Relaxed surfaces of P2I4Cd5 (P31m)

Miller indices refer to the conventional cell with roughly a = 7.5 Å, c = 7.4 Å. A slab's termination, or an adsorbate's site, needn't be the most stable one. Unless it was free, the lattice is the bulk crystal's, which may come from another functional.

A (10-10) slab (10 Cd, 8 I and 4 P atoms), relaxed in r2SCAN+rVV10 with the first 7 atoms held:
22
Lattice="7.3353 0 0 0 7.6959 0 0 0 25.5561" pbc="T T F"
I 0.029 0 11.701
I 3.681 2.487 11.701
Cd 0.666 2.928 11.701
P 0.109 3.848 13.923
Cd 4.979 3.848 13.923
I 3.681 6.453 13.855
Cd 0.666 6.232 14.237
P 0.134 7.595 6.836
I 3.61 2.543 7.315
Cd 5.209 0.161 7.711
Cd 0.589 1.994 7.992
Cd 0.636 6.22 8.833
P 0.116 3.875 9.477
Cd 4.983 3.865 9.518
I 3.62 6.43 9.598
Cd 0.707 2.424 15.867
P 0.079 0.03 16.14
I 3.721 2.548 16.191
Cd 4.947 7.569 16.253
Cd 1.11 6.181 17.72
I 0.169 3.691 18.462
I 3.783 6.365 18.529

A (10-10) slab (20 Cd, 16 I and 8 P atoms), relaxed in r2SCAN+rVV10 with the first 18 atoms held:
44
Lattice="7.6959 0 0 0 14.6706 0 0 0 27.7097" pbc="T T F"
Cd 0 2.357 11.633
P 0 7.226 11.633
Cd 0 9.692 11.633
P 0 14.561 11.633
I 2.605 3.655 11.701
I 2.605 10.99 11.701
I 6.335 3.655 13.855
Cd 6.776 6.669 13.855
I 3.848 7.306 13.855
I 6.335 10.99 13.855
Cd 6.776 14.005 13.855
I 3.848 14.642 13.855
I 2.605 3.655 16.008
I 2.605 10.99 16.008
Cd 0 2.357 16.076
P 0 7.226 16.076
Cd 0 9.692 16.076
P 0 14.561 16.076
I 2.545 3.642 7.028
I 7.527 7.269 7.126
Cd 2.288 6.27 7.854
P 3.726 14.458 8.917
Cd 3.665 2.239 9.282
I 6.399 3.559 9.342
I 6.424 11.085 9.42
P 3.907 7.148 9.456
Cd 6.313 6.501 9.7
Cd 4.116 9.536 9.834
Cd 5.765 14.241 10.182
Cd 2.306 14.064 10.872
Cd 2.414 6.666 11.417
Cd 2.414 14.001 16.292
Cd 2.306 6.729 16.838
Cd 5.765 6.905 17.528
Cd 4.116 2.2 17.875
Cd 6.313 13.836 18.01
I 6.424 3.75 18.289
P 3.907 14.483 18.254
Cd 3.665 9.574 18.428
I 6.399 10.895 18.368
P 3.726 7.123 18.793
Cd 2.288 13.606 19.856
I 7.527 14.604 20.583
I 2.545 10.978 20.682

A (10-11) slab (15 Cd, 12 I and 6 P atoms), relaxed in r2SCAN+rVV10 with the first 13 atoms held:
33
Lattice="7.6959 0 0 3.8479 9.911 0 0 0 28.613" pbc="T T F"
Cd 1.464 2.198 11.557
I 5.091 5.758 12.123
I 7.696 0.021 13.006
Cd 7.696 6.673 13.046
Cd 4.768 0.493 13.434
I 8.939 4.172 13.868
Cd 3.848 5.179 14.69
P 7.696 8.498 14.704
Cd 5.312 8.699 15.311
I 5.209 2.724 15.462
P 3.848 7.004 16.349
Cd 9.16 7.627 16.49
I 1.243 1.276 17.056
I 5.313 0.066 7.136
I 4.048 4.573 7.957
Cd 7.59 0.916 8.529
I 5.33 8.555 8.557
Cd 9.281 4.717 9.109
Cd 7.676 9.789 9.583
P 7.644 3.037 9.744
Cd 5.259 3.367 10.406
I 9.092 7.223 10.505
P 3.862 1.568 11.372
Cd 3.827 2.16 17.955
I 7.767 5.449 18.002
Cd 4.868 6.115 18.427
I 9.02 9.635 18.754
P 3.881 4.078 19.53
Cd 7.823 0.607 19.857
Cd 1.605 3.684 20.366
I 5.263 8.09 20.455
Cd 5.796 3.238 20.745
P 7.794 2.305 21.686

A (10-12) slab (20 Cd, 16 I and 8 P atoms), relaxed in r2SCAN+rVV10 with the first 21 atoms held:
44
Lattice="7.6959 0 0 0 15.2147 0 0 0 28.7574" pbc="T T F"
I 5.091 9.5 11.54
P 3.848 1.999 11.592
Cd 3.848 12.132 11.573
Cd 1.464 2.543 11.928
I 0 0.014 12.592
I 1.361 7.614 12.578
Cd 0 10.186 12.644
Cd 4.768 0.321 13.15
I 5.091 5.727 13.617
P 3.848 13.321 13.734
Cd 1.464 13.314 14.373
I 1.243 3.661 14.753
Cd 0 6.293 14.786
P 0 11.375 14.805
Cd 5.312 11.918 15.141
I 5.209 1.775 15.791
I 3.848 9.39 15.805
Cd 3.848 4.347 15.858
Cd 0.92 9.697 16.364
I 1.243 15.102 16.83
P 0 7.482 16.947
I 5.188 2.081 7.25
I 1.423 0.06 8.097
Cd 7.572 2.244 8.674
I 4.062 6.068 9.364
I 5.192 13.409 9.397
Cd 3.879 0.696 9.454
Cd 1.571 5.692 10.356
I 1.324 11.375 10.435
P 7.639 3.908 10.499
Cd 5.217 3.98 11.073
Cd 5.265 7.379 17.231
Cd 3.871 0.296 17.883
P 3.802 5.569 18.048
I 5.185 12.967 18.031
Cd 1.342 5.802 18.111
I 1.423 10.891 19.002
Cd 4.815 3.684 19.209
Cd 0.228 13.403 19.16
I 0.046 3.566 19.436
P 3.992 1.541 20.082
Cd 1.764 0.804 20.768
Cd 5.957 0.372 20.882
P 0.202 14.337 21.502

A (20-21) slab (20 Cd, 16 I and 8 P atoms), relaxed in r2SCAN+rVV10 with the first 17 atoms held:
44
Lattice="7.6959 0 0 3.8479 16.1136 0 0 0 27.5893" pbc="T T F"
P 7.696 8.616 11.843
I 1.243 4.242 12.371
Cd 5.312 8.993 12.359
I 7.696 0.026 12.821
Cd 3.848 5.452 12.845
Cd 4.768 0.606 13.084
I 5.091 11.895 13.258
Cd 9.16 8.334 13.809
P 3.848 7.697 13.865
Cd 7.696 13.049 13.857
I 5.209 3.351 14.331
P 7.696 15.294 14.877
I 8.939 10.92 15.405
Cd 5.312 15.671 15.393
I 7.696 6.705 15.855
Cd 3.848 12.13 15.879
Cd 4.768 7.285 16.118
I 9.154 14.338 7.314
Cd 11.433 15.741 8.301
P 7.809 2.069 8.441
I 5.26 13.502 9.104
Cd 5.714 1.968 9.65
Cd 7.629 14.93 9.642
I 4.058 9.473 9.682
I 5.11 5.115 10.217
Cd 1.464 1.705 10.475
Cd 9.298 10.06 10.706
P 3.821 0.99 10.829
Cd 7.464 6.285 11.192
I 9.142 12.831 11.325
I 1.175 2.41 16.452
Cd 3.799 3.514 16.861
P 3.777 14.384 16.863
Cd 9.078 15.043 16.927
I 5.083 9.99 17.29
P 3.787 5.798 17.841
I 5.091 1.506 18.487
Cd 1.453 5.755 18.63
Cd 5.31 14.571 18.749
I 7.812 13.424 19.006
Cd 7.755 2.665 19.275
Cd 5.694 5.413 19.272
P 7.731 4.882 20.416
I 1.198 0.47 20.67

A (0001) slab (10 Cd, 8 I and 4 P atoms), relaxed in r2SCAN+rVV10 with the first 11 atoms held:
22
Lattice="7.6959 0 0 -3.8479 6.6648 0 0 0 26.0359" pbc="T T F"
I 0 0 10.874
P 3.848 2.222 10.954
P 0 4.443 10.954
Cd 4.768 0 11.511
Cd 1.464 2.536 11.511
Cd -2.384 4.129 11.511
I 5.209 0 14.525
I 1.243 2.154 14.525
I -2.605 4.511 14.525
Cd 3.848 2.222 15.823
Cd 0 4.443 15.823
I 5.209 0 7.3
I 1.243 2.154 7.3
I -2.604 4.511 7.3
Cd 3.848 2.222 8.413
Cd 0 4.443 8.413
P 3.848 2.222 18.348
P 0 4.443 18.348
Cd 4.848 0 18.397
Cd 1.424 2.467 18.397
Cd -2.424 4.198 18.397
I 0 0 19.014

A (2-1-12) slab (20 Cd, 16 I and 8 P atoms), relaxed in r2SCAN+rVV10 with the first 17 atoms held:
44
Lattice="10.6317 0 0 0 13.3297 0 0 0 26.0952" pbc="T T F"
Cd 2.579 0 10.941
Cd 2.185 4.129 11.316
Cd 2.185 9.201 11.316
I 0.02 0 12.5
P 0.076 4.443 12.558
P 0.076 8.886 12.558
I 4.425 4.511 13.346
I 4.425 8.818 13.346
I 4.34 0 13.427
Cd 6.22 2.222 13.428
Cd 6.22 11.108 13.428
Cd 10.426 6.665 13.595
Cd 10.031 2.536 13.971
Cd 10.031 10.794 13.971
P 7.922 2.222 15.213
I 7.866 6.665 15.155
P 7.922 11.108 15.213
I 10.614 0 6.739
I 5.954 0 7.115
I 9.763 4.19 7.861
I 9.763 9.139 7.861
Cd 0.963 2.151 8.252
Cd 0.963 11.179 8.252
Cd 5.083 1.849 9.063
Cd 5.083 11.481 9.063
P 2.818 2.233 9.84
P 2.818 11.096 9.84
I 2.651 6.665 9.872
I 7.143 6.665 10.319
I 7.34 2.146 10.697
Cd 9.161 4.713 10.67
Cd 9.161 8.617 10.67
I 7.34 11.184 10.697
Cd 7.731 0 15.918
I 1.513 2.133 15.926
I 1.513 11.197 15.926
I 1.564 6.665 15.999
Cd 3.311 4.269 16.28
Cd 3.311 9.061 16.28
Cd 6.783 4.064 16.476
Cd 6.783 9.265 16.476
Cd 5.05 6.665 18.049
P 4.984 4.248 18.108
P 4.984 9.081 18.108
